Relaxed surfaces of Hf2GeSi (Pmma)

Miller indices refer to the conventional cell with roughly a = 3.8 Å, b = 3.7 Å, c = 9.9 Å. A slab's termination, or an adsorbate's site, needn't be the most stable one. Unless it was free, the lattice is the bulk crystal's, which may come from another functional.

A (001) slab (4 Ge, 8 Hf and 4 Si atoms), relaxed in r2SCAN:
16
Lattice="3.7317 0 0 0 3.7732 0 0 0 33.0974" pbc="T T F"
Ge 0 0.943 7.435
Hf 1.866 2.83 8.063
Hf 0 0.943 10.19
Si 1.866 2.83 10.769
Si 1.866 0.943 12.368
Hf 0 2.83 12.972
Hf 1.866 0.943 15.059
Ge 0 2.83 15.673
Ge 0 0.943 17.425
Hf 1.866 2.83 18.038
Hf 0 0.943 20.125
Si 1.866 2.83 20.729
Si 1.866 0.943 22.328
Hf 0 2.83 22.907
Hf 1.866 0.943 25.035
Ge 0 2.83 25.663
